Relaxed surfaces of Co4Fe3B3 (P63mc)

Miller indices refer to the conventional cell with roughly a = 7.1 Å, c = 4.3 Å. A slab's termination, or an adsorbate's site, needn't be the most stable one. Unless it was free, the lattice is the bulk crystal's, which may come from another functional.

A (0001) slab (18 B, 24 Co and 18 Fe atoms, net moment 74.8 μB), relaxed in r2SCAN with the first 20 atoms held:
60
Lattice="6.8883 0 0 -3.4442 5.9655 0 0 0 26.8173" pbc="T T F"
Co 1.253 0.723 11.587
Co 5.635 0.723 11.587
Co 3.444 4.519 11.587
B 0 2.245 12.019
B -1.5 4.843 12.019
B 1.5 4.843 12.019
Fe 3.444 0.505 12.909
Fe 2.159 2.73 12.909
Fe 4.729 2.73 12.909
Co 0 3.977 12.972
Co 0 1.447 13.845
Co -2.191 5.242 13.845
Co 2.191 5.242 13.845
B 1.944 1.123 14.277
B 4.944 1.123 14.277
B 3.444 3.72 14.277
Co 3.444 1.988 15.231
Fe -1.285 3.235 15.167
Fe 1.285 3.235 15.167
Fe 0 5.46 15.167
Co 1.184 0.684 7.577
Co 5.704 0.684 7.577
B 0 2.293 7.605
Co 3.444 4.598 7.577
B -1.458 4.819 7.605
B 1.458 4.819 7.605
Fe 3.444 0.431 8.278
Fe 2.096 2.767 8.278
Fe 4.793 2.767 8.278
Co 0 3.977 8.565
Co 0 1.496 9.512
Co -2.148 5.217 9.512
Co 2.148 5.217 9.512
B 1.955 1.129 9.711
B 4.933 1.129 9.711
B 3.444 3.708 9.711
Co 3.444 1.988 10.644
Fe -1.289 3.233 10.684
Fe 1.289 3.233 10.684
Fe 0 5.466 10.684
Co 1.255 0.724 16.086
Co 5.633 0.724 16.086
Co 3.444 4.516 16.086
B 0 2.226 16.528
B -1.516 4.852 16.528
B 1.516 4.852 16.528
Fe 3.444 0.485 17.427
Fe 2.142 2.74 17.427
Fe 4.746 2.74 17.427
Co 0 3.977 17.468
Co 0 1.444 18.355
Co -2.193 5.243 18.355
Co 2.193 5.243 18.355
B 1.8 1.039 19.066
B 5.089 1.039 19.066
B 3.444 3.887 19.066
Co 3.444 1.988 19.466
Fe -1.32 3.215 19.591
Fe 1.32 3.215 19.591
Fe 0 5.501 19.591

A (10-11) slab (18 B, 24 Co and 18 Fe atoms, net moment 75.6 μB), relaxed in r2SCAN with the first 20 atoms held:
60
Lattice="6.8883 0 0 3.4442 7.4825 0 0 0 24.0932" pbc="T T F"
Fe 6.888 1.077 10.671
Co 3.444 2.393 10.849
Fe 2.159 4.617 10.823
Fe 4.729 4.617 10.823
Co 6.888 6.205 10.795
B 4.944 6.725 10.944
B 8.833 6.725 10.944
B 1.5 2.395 11.389
B 5.388 2.395 11.389
Co 6.888 3.661 11.627
Co 2.191 0.663 12.159
Co 4.697 0.663 12.159
Co 3.444 6.61 12.227
B 3.444 4.653 12.512
Fe 5.604 5.577 12.929
Fe 8.173 5.577 12.929
Fe 6.888 1.635 13.081
Co 2.191 3.179 13.086
Co 4.697 3.179 13.086
B 6.888 7.193 13.422
Fe 3.444 5.833 7.16
Fe 2.096 1.852 7.266
Fe 4.793 1.852 7.266
Co 6.888 3.525 7.379
B 1.916 3.988 7.434
B 4.972 3.988 7.434
Co 6.888 7.357 7.591
B 4.886 7.223 7.749
B 8.891 7.223 7.749
Co 6.888 1.047 8.065
Co 5.628 5.456 8.52
Co 8.149 5.456 8.52
Co 3.444 3.881 8.586
B 3.444 1.92 8.901
Fe 5.598 2.85 9.352
Fe 8.179 2.85 9.352
Co 2.162 0.469 9.531
Co 4.726 0.469 9.531
Fe 3.444 6.378 9.464
B 6.888 4.48 9.79
Fe 6.888 3.851 14.255
Co 3.444 1.453 14.386
Co 3.444 5.056 14.432
B 1.482 1.974 14.519
B 5.406 1.974 14.519
Fe 4.708 7.342 14.479
Fe 9.069 7.342 14.479
B 5.371 5.158 14.992
B 8.405 5.158 14.992
Co 6.888 6.437 15.28
Co 2.162 3.356 15.725
Co 4.727 3.356 15.725
Co 6.888 1.901 15.797
B 6.888 0.055 16.416
Fe 2.1 0.858 16.502
Fe 4.789 0.858 16.502
Fe 6.888 4.362 16.546
Co 4.629 5.929 16.603
Co 9.147 5.929 16.603
B 3.444 2.374 16.782

A (10-12) slab (30 B, 40 Co and 30 Fe atoms, net moment 124.6 μB), relaxed in r2SCAN with the first 39 atoms held:
100
Lattice="6.8883 0 0 0 12.7573 0 0 0 24.5156" pbc="T T F"
Co 3.444 4.267 10.286
B 1.5 7.399 10.496
B 5.388 7.399 10.496
Fe 0 9.236 10.752
B 0 12.728 10.893
Fe 3.444 1.913 11.109
Co 3.444 10.449 11.294
B 0 4.97 11.416
Co 1.253 3.393 11.55
Co 5.635 3.393 11.55
Co 0 6.927 11.694
B 1.5 10.298 11.813
B 5.388 10.298 11.813
Fe 2.159 12.589 11.897
Fe 4.729 12.589 11.897
Fe 2.159 5.738 12.076
Fe 4.729 5.738 12.076
Co 2.191 8.419 12.063
Co 4.697 8.419 12.063
Co 0 1.364 12.319
Co 0 11.446 12.398
B 1.944 1.82 12.608
B 4.944 1.82 12.608
Fe 3.444 3.657 12.864
B 3.444 7.149 13.005
Fe 0 9.091 13.221
Co 0 4.87 13.406
B 3.444 12.148 13.528
Co 2.191 10.572 13.662
Co 4.697 10.572 13.662
Co 3.444 1.348 13.806
B 1.944 4.719 13.925
B 4.944 4.719 13.925
Fe 1.285 7.01 14.009
Fe 5.604 7.01 14.009
Fe 1.285 0.159 14.188
Fe 5.604 0.159 14.188
Co 1.253 2.84 14.175
Co 5.635 2.84 14.175
B 0 3.62 7.26
Co 3.444 8.976 7.538
Co 1.154 2.003 7.735
Co 5.734 2.003 7.735
Co 0 5.541 7.712
B 1.439 8.87 7.654
B 5.449 8.87 7.654
Fe 2.082 10.984 7.701
Fe 4.806 10.984 7.701
Fe 2.1 4.18 7.828
Fe 4.789 4.18 7.828
Co 2.178 7.009 8.137
Co 4.71 7.009 8.137
B 1.959 0.271 8.33
B 4.929 0.271 8.33
Co 0 10.017 8.326
Co 0 12.638 8.316
Fe 3.444 2.02 8.531
B 3.444 5.557 8.705
Fe 0 7.649 8.866
Co 0 3.367 9.336
B 3.444 10.596 9.287
Co 3.444 12.548 9.536
Co 2.177 9.037 9.577
Co 4.711 9.037 9.577
B 1.974 3.09 9.679
B 4.915 3.09 9.679
Fe 1.28 5.438 9.802
Fe 5.608 5.438 9.802
Co 1.277 1.245 10.028
Co 5.611 1.245 10.028
Fe 1.306 11.336 9.988
Fe 5.583 11.336 9.988
Co 3.444 6.933 10.283
Co 3.444 8.534 14.411
Co 3.444 5.861 14.515
B 1.498 9.006 14.692
B 5.391 9.006 14.692
Fe 0 10.883 14.985
B 0 1.536 15.078
Fe 3.444 3.451 15.361
Co 3.444 12.06 15.506
Co 1.231 5.024 15.727
Co 5.658 5.024 15.727
Co 0 8.523 15.842
B 0 6.584 15.942
Fe 2.093 1.399 16.144
Fe 4.795 1.399 16.144
Co 2.184 10.043 16.184
Co 4.704 10.043 16.184
Fe 2.106 7.398 16.319
Fe 4.782 7.398 16.319
B 1.638 11.954 16.284
B 5.25 11.954 16.284
Co 0 2.901 16.425
Co 0 0.221 16.509
B 1.866 3.43 16.612
B 5.022 3.43 16.612
Fe 3.444 5.191 16.892
B 3.444 8.788 16.946
Fe 0 10.603 17.257
